Relaxed point defects in SrLaInSiO6 (R3)

Each is one defect in a periodic cell, named by the atoms that it adds and removes. Nearby atoms may have rearranged, and its site needn't be the most stable one. Unless it was free, the lattice is the bulk crystal's, which may come from another functional.

One interstitial H atom (HIn4La4O24Si4Sr4, net moment 1 μB), relaxed in r2SCAN with the lattice free:
41
Lattice="5.4501 3.1587 -4.609 5.5846 -3.3214 4.6653 0.0715 -6.3761 -4.5647" pbc="T T T"
O 5.327 -1.588 -7.601
Si 5.451 -0.024 -6.844
O 6.793 -5.371 -5.944
Sr 5.526 -3.214 -5.697
O 6.676 -0.711 -5.599
O 9.342 -5.555 -5.489
O 3.771 -5.494 -5.365
In 0.179 -6.297 -4.569
In 2.765 -1.631 -4.563
In 8.243 -1.733 -4.52
O 4.329 -2.719 -3.506
La 5.568 -0.035 -3.457
La 8.363 -4.913 -3.33
O 6.932 -2.832 -3.267
O 1.405 -2.743 -3.325
La 2.8 -4.796 -3.212
O 4.242 2.029 -3.188
O 8.298 -0.155 -3.099
O 2.983 -0.063 -3.093
O 5.546 -4.913 -3.022
Si 5.526 -3.292 -2.25
Si 8.231 1.468 -2.266
Si 2.957 1.475 -2.184
O 5.488 -1.646 -1.514
O 8.426 -6.5 -1.435
O 2.856 -6.423 -1.4
O 4.169 -3.825 -1.171
Sr 8.305 -1.748 -1.165
O 9.709 -3.807 -1.064
Sr 2.773 -1.703 -1.146
Sr 5.526 -6.477 -1.035
O 6.697 -3.91 -0.893
In 5.42 -0.042 -0.038
O 7.202 -0.753 0.742
O 1.757 -1.048 1.052
O 4.404 -5.803 1.188
La 5.467 -3.397 1.196
O 4.302 -1.242 1.378
H 6.862 -1.183 1.579
O 6.866 -2.075 2.762
O 5.663 -4.894 3.185
